Relaxed crystal structures

RaCrO3 (P63/mmc), relaxed in r2SCAN+U:
{"group": "P6_3/mmc", "cell": {"a": 5.862, "c": 4.867}, "sites": [["Ra", "2d", "1/3", "2/3", 0.75], ["Cr", "2a", 0, 0, 0], ["O", "6h", 0.146, 0.292, 0.25]]}

CrGe2O6 (Amm2), relaxed in r2SCAN+U:
{"group": "Amm2", "cell": {"a": 2.88, "b": 6.265, "c": 18.751}, "sites": [["Cr", "2a", 0, 0, 0], ["Cr", "2b", 0.5, 0, 0.1661], ["Ge", "2a", 0, 0, 0.3327], ["Ge", "2b", 0.5, 0, 0.4987], ["Ge", "2a", 0, 0, 0.6654], ["Ge", "2b", 0.5, 0, 0.8323], ["O", "2a", 0, 0, 0.1004], ["O", "2a", 0, 0, 0.2316], ["O", "2a", 0, 0, 0.4343], ["O", "2a", 0, 0, 0.5634], ["O", "2a", 0, 0, 0.7671], ["O", "2a", 0, 0, 0.8962], ["O", "4e", 0.5, 0.1959, -0.0012], ["O", "4e", 0.5, 0.1941, 0.3329], ["O", "4e", 0.5, 0.1924, 0.6649]]}

Pt2CrO6 (Pm), relaxed in r2SCAN+U:
{"group": "Pm", "cell": {"a": 6.354, "b": 3.084, "c": 9.939, "beta": 106.64}, "sites": [["Cr", "1a", 0, 0, 0], ["Cr", "1b", 0.1617, 0.5, 0.3225], ["Pt", "1a", 0.3316, 0, 0.6546], ["Pt", "1b", 0.4962, 0.5, -0.0084], ["Pt", "1a", 0.6638, 0, 0.3262], ["Pt", "1b", 0.8362, 0.5, 0.6626], ["O", "1a", 0.1077, 0, 0.1964], ["O", "1a", 0.8784, 0, 0.7947], ["O", "1b", 0.1804, 0.5, 0.984], ["O", "1b", 0.8137, 0.5, 0.0059], ["O", "1a", 0.4757, 0, 0.8617], ["O", "1a", 0.2073, 0, 0.4482], ["O", "1b", 0.512, 0.5, 0.6239], ["O", "1b", 0.1586, 0.5, 0.6927], ["O", "1a", 0.8144, 0, 0.5317], ["O", "1a", 0.5167, 0, 0.1215], ["O", "1b", 0.8532, 0.5, 0.3127], ["O", "1b", 0.4707, 0.5, 0.3345]]}
